Relaxed surfaces of Li2TeO4 (Pbcn)

Miller indices refer to the conventional cell with roughly a = 5.0 Å, b = 11.3 Å, c = 5.1 Å. A slab's termination, or an adsorbate's site, needn't be the most stable one. Unless it was free, the lattice is the bulk crystal's, which may come from another functional.

A (110) slab (24 Li, 48 O and 12 Te atoms), relaxed in r2SCAN+rVV10:
84
Lattice="4.9984 0 0 0 12.5182 0 0 0 27.0129" pbc="T T F"
O 4.448 0.238 7.154
O 3.05 6.497 7.154
Li 3.581 4.63 7.633
Li 3.917 10.889 7.633
O 2.081 1.79 7.758
O 0.419 8.049 7.758
Li 1.331 6.041 7.982
Li 1.168 12.3 7.982
O 4.594 2.913 8.189
O 2.904 9.173 8.189
Te 3.706 1.116 8.585
Te 3.792 7.375 8.585
O 2.038 4.368 8.77
O 0.462 10.627 8.77
O 4.642 5.805 9.146
O 2.855 12.064 9.146
Te 1.222 2.773 9.279
Te 1.277 9.033 9.279
O 0.347 0.988 9.665
O 2.152 7.247 9.665
O 2.854 2.118 10.145
Li 3.757 4.363 10.052
O 4.643 8.377 10.145
Li 3.741 10.622 10.052
Li 1.223 5.627 10.531
Li 1.276 11.886 10.531
O 0.406 3.502 10.777
O 2.093 9.761 10.777
O 2.903 4.701 11.678
O 4.595 10.96 11.678
Li 3.717 2.57 11.928
Li 3.781 8.83 11.928
O 0.371 6.121 12.306
O 2.129 12.38 12.306
Li 1.241 3.832 12.45
Li 1.259 10.091 12.45
O 4.625 0.96 12.772
O 2.872 7.219 12.772
Te 3.747 5.435 13.156
Te 3.751 11.694 13.156
O 2.086 2.402 13.366
O 0.413 8.661 13.366
O 4.585 3.857 13.647
O 2.913 10.116 13.647
Te 1.248 0.824 13.856
Te 1.252 7.083 13.856
O 2.126 5.299 14.241
O 0.373 11.558 14.241
Li 3.74 2.427 14.563
Li 3.758 8.686 14.563
O 2.87 0.138 14.707
O 4.628 6.397 14.707
Li 1.218 3.689 15.085
Li 1.282 9.948 15.085
O 0.404 1.558 15.335
O 2.095 7.817 15.335
O 2.905 2.757 16.236
O 4.593 9.016 16.236
Li 3.722 0.632 16.482
Li 3.776 6.891 16.482
O 0.355 4.141 16.867
O 2.144 10.4 16.867
Li 1.258 1.896 16.961
Li 1.241 8.155 16.961
O 2.846 5.272 17.347
O 4.651 11.531 17.347
Te 3.722 3.486 17.734
Te 3.776 9.745 17.734
O 2.143 0.455 17.867
O 0.356 6.714 17.867
O 4.537 1.891 18.243
O 2.961 8.15 18.243
Te 1.207 5.143 18.427
Te 1.293 11.402 18.427
O 2.095 3.346 18.824
O 0.405 9.605 18.824
Li 3.83 0.218 19.031
Li 3.667 6.477 19.031
O 4.58 4.469 19.255
O 2.918 10.728 19.255
Li 1.082 1.629 19.38
Li 1.417 7.889 19.38
O 1.949 6.021 19.858
O 0.551 12.281 19.858

A (100) slab (24 Li, 48 O and 12 Te atoms), relaxed in r2SCAN+rVV10:
84
Lattice="4.9984 0 0 0 11.5022 0 0 0 28.76" pbc="T T F"
O 4.541 0.61 7.213
O 1.922 2.262 7.238
O 4.421 9.24 7.238
O 2.042 10.892 7.213
Li 3.647 2.317 8.139
Li 1.148 9.185 8.139
Te 1.184 0.89 8.211
Te 3.683 10.613 8.211
Li 1.384 3.734 8.396
Li 3.883 7.768 8.396
O 2.819 0.617 9.287
O 0.342 2.137 9.339
O 2.841 9.365 9.339
O 0.32 10.886 9.287
O 2.951 3.59 9.529
O 0.392 5.154 9.532
O 2.891 6.348 9.532
O 0.451 7.912 9.529
Li 3.8 1.709 10.641
Te 3.781 4.848 10.607
Te 1.281 6.655 10.607
Li 1.3 9.794 10.641
Li 1.25 3.055 10.722
Li 3.749 8.448 10.722
O 2.147 5.146 11.641
O 4.646 6.356 11.641
O 4.603 3.616 11.718
O 2.104 7.886 11.718
O 4.647 0.602 12.132
O 2.11 2.153 12.104
O 4.609 9.349 12.104
O 2.148 10.9 12.132
Li 3.788 2.631 13.124
Li 1.319 4.002 13.144
Li 3.818 7.501 13.144
Li 1.288 8.871 13.124
Te 1.277 0.894 13.178
Te 3.776 10.609 13.178
O 2.895 0.594 14.233
O 0.434 2.152 14.245
O 2.933 9.35 14.245
O 0.396 10.909 14.233
O 2.933 3.599 14.515
O 0.396 5.158 14.527
O 2.895 6.345 14.527
O 0.434 7.903 14.515
Li 3.818 1.749 15.616
Li 1.288 3.12 15.636
Te 3.776 4.858 15.582
Te 1.277 6.645 15.582
Li 3.788 8.382 15.636
Li 1.319 9.753 15.616
O 2.148 5.149 16.628
O 4.647 6.353 16.628
O 4.609 3.598 16.656
O 2.11 7.904 16.656
O 2.104 2.135 17.042
O 4.603 9.368 17.042
O 4.646 0.605 17.119
O 2.147 10.897 17.119
Li 3.749 2.697 18.038
Li 1.25 8.806 18.038
Li 1.3 4.042 18.119
Li 3.8 7.46 18.119
Te 1.281 0.903 18.153
Te 3.781 10.599 18.153
O 2.891 0.597 19.228
O 0.451 2.161 19.231
O 2.951 9.341 19.231
O 0.392 10.905 19.228
O 2.841 3.614 19.421
O 0.342 7.888 19.421
O 0.32 5.135 19.473
O 2.819 6.368 19.473
Li 3.883 2.017 20.364
Li 1.384 9.485 20.364
Te 3.683 4.862 20.549
Te 1.184 6.641 20.549
Li 1.148 3.434 20.621
Li 3.647 8.069 20.621
O 4.421 3.489 21.522
O 2.042 5.141 21.547
O 4.541 6.361 21.547
O 1.922 8.014 21.522

A (010) slab (16 Li, 32 O and 8 Te atoms), relaxed in r2SCAN+rVV10:
56
Lattice="4.9984 0 0 0 9.8801 0 0 0 25.2643" pbc="T T F"
Li 1.158 0.121 7.338
Li 1.325 4.878 7.295
O 4.434 0.869 7.483
O 2.992 3.981 7.564
O 4.841 6.085 7.595
O 2.618 8.65 7.601
Li 1.26 7.407 8.252
Li 2.076 2.758 8.711
Te 3.616 9.712 8.734
Te 3.886 5.046 8.771
O 2.005 0.949 9.047
O 0.494 3.928 9.1
O 2.248 6.041 9.174
O 0.244 8.715 9.163
O 4.513 0.977 10.275
O 2.935 3.861 10.258
O 2.746 8.782 10.331
O 4.709 5.986 10.356
Te 1.344 4.938 10.636
Te 1.129 9.849 10.603
Li 3.861 2.456 11.463
Li 3.713 7.421 11.48
O 2.013 1.061 11.814
O 0.484 3.853 11.868
O 2.149 6.003 11.913
O 0.327 8.782 11.893
Li 3.661 0.002 12.302
Li 3.823 4.933 12.373
Li 1.192 7.394 12.829
Li 1.321 2.461 12.876
O 4.605 1.383 13.25
O 2.984 3.563 13.349
O 2.83 8.463 13.307
O 4.563 6.334 13.372
Li 1.188 0.005 13.673
Li 1.283 4.906 13.759
Te 3.843 2.449 14.562
Te 3.671 7.421 14.58
O 2.216 1.391 14.821
O 0.468 3.45 14.879
O 0.295 8.475 14.87
O 2.09 6.334 14.969
O 4.728 1.314 15.994
O 2.763 8.521 16.046
O 2.968 3.435 16.111
O 4.52 6.417 16.128
Te 1.357 2.314 16.424
Li 2.948 5.242 16.513
Te 1.125 7.531 16.451
Li 3.742 0.012 16.947
O 2.359 1.259 17.559
O 0.174 8.578 17.624
O 0.534 3.351 17.673
O 2.019 6.466 17.659
Li 3.812 2.607 17.827
Li 3.685 7.374 17.911

A (110) slab (40 Li, 80 O and 20 Te atoms), relaxed in r2SCAN+rVV10 with the first 56 atoms held:
140
Lattice="4.9984 0 0 0 12.5182 0 0 0 36.0911" pbc="T T F"
O 4.585 3.857 13.645
O 2.912 10.116 13.645
Te 1.25 0.823 13.86
Te 1.25 7.082 13.86
O 2.125 5.294 14.234
O 0.374 11.553 14.234
Li 3.749 2.413 14.543
Li 3.749 8.673 14.543
O 2.873 0.136 14.707
O 4.625 6.395 14.707
Li 1.25 3.666 15.081
Li 1.25 9.925 15.081
O 0.413 1.554 15.344
O 2.086 7.813 15.344
O 2.912 2.756 16.208
O 4.585 9.015 16.208
Li 3.749 0.643 16.471
Li 3.749 6.902 16.471
O 0.374 4.173 16.845
O 2.125 10.432 16.845
Li 1.25 1.896 17.009
Li 1.25 8.155 17.009
O 2.873 5.274 17.318
O 4.625 11.533 17.318
Te 3.749 3.487 17.692
Te 3.749 9.746 17.692
O 2.086 0.453 17.907
O 0.413 6.712 17.907
O 4.585 1.907 18.184
O 2.912 8.166 18.184
Te 1.25 5.132 18.399
Te 1.25 11.392 18.399
O 2.125 3.345 18.773
O 0.374 9.604 18.773
Li 3.749 0.464 19.082
Li 3.749 6.723 19.082
O 4.625 4.446 19.246
O 2.873 10.705 19.246
Li 1.25 1.717 19.62
Li 1.25 7.976 19.62
O 2.086 5.864 19.883
O 0.413 12.123 19.883
O 2.912 0.806 20.747
O 4.585 7.065 20.747
Li 3.749 4.953 21.01
Li 3.749 11.212 21.01
O 0.374 2.224 21.384
O 2.125 8.483 21.384
Li 1.25 6.206 21.548
Li 1.25 12.465 21.548
O 2.873 3.325 21.857
O 4.625 9.584 21.857
Te 3.749 1.537 22.231
Te 3.749 7.796 22.231
O 0.413 4.763 22.447
O 2.086 11.022 22.447
O 4.448 0.236 7.157
O 3.05 6.495 7.157
Li 3.58 4.629 7.632
Li 3.918 10.888 7.632
O 2.08 1.788 7.759
O 0.419 8.047 7.759
Li 1.33 6.041 7.981
Li 1.169 12.3 7.981
O 4.594 2.912 8.189
O 2.904 9.171 8.189
Te 3.706 1.115 8.588
Te 3.792 7.374 8.588
O 2.037 4.367 8.768
O 0.462 10.626 8.768
O 4.643 5.804 9.147
O 2.854 12.063 9.147
Te 1.222 2.773 9.28
Te 1.277 9.032 9.28
O 0.346 0.988 9.668
O 2.153 7.247 9.668
Li 3.757 4.361 10.05
Li 3.741 10.62 10.05
O 2.854 2.118 10.146
O 4.643 8.378 10.146
Li 1.222 5.626 10.531
Li 1.277 11.885 10.531
O 0.406 3.503 10.777
O 2.093 9.762 10.777
O 2.903 4.705 11.674
O 4.594 10.964 11.674
Li 3.719 2.572 11.924
Li 3.779 8.831 11.924
O 0.37 6.124 12.306
O 2.129 12.383 12.306
Li 1.241 3.835 12.452
Li 1.258 10.094 12.452
O 4.625 0.964 12.779
O 2.873 7.223 12.779
Te 3.747 5.435 13.155
Te 3.751 11.694 13.155
O 2.085 2.402 13.365
O 0.414 8.661 13.365
O 2.913 6.217 22.726
O 4.584 12.476 22.726
Te 1.252 3.184 22.936
Te 1.248 9.443 22.936
O 2.125 1.396 23.313
O 0.374 7.655 23.313
Li 3.757 4.784 23.639
Li 3.74 11.043 23.639
O 4.628 2.495 23.785
O 2.869 8.755 23.785
Li 1.279 6.048 24.167
Li 1.22 12.307 24.167
O 2.095 3.915 24.417
O 0.404 10.174 24.417
O 4.592 5.116 25.314
O 2.906 11.375 25.314
Li 3.776 2.993 25.56
Li 3.722 9.252 25.56
O 0.355 0.242 25.945
O 2.144 6.501 25.945
Li 1.242 4.258 26.041
Li 1.257 10.517 26.041
O 2.846 1.372 26.423
O 4.652 7.632 26.423
Te 3.776 5.846 26.811
Te 3.722 12.105 26.811
O 0.355 2.816 26.944
O 2.144 9.075 26.944
O 2.961 4.252 27.323
O 4.536 10.512 27.323
Te 1.207 1.245 27.503
Te 1.293 7.504 27.503
O 0.405 5.707 27.902
O 2.095 11.966 27.902
Li 3.668 2.579 28.11
Li 3.829 8.838 28.11
O 4.58 0.572 28.332
O 2.918 6.831 28.332
Li 1.418 3.99 28.459
Li 1.081 10.249 28.459
O 1.949 2.124 28.934
O 0.55 8.383 28.934
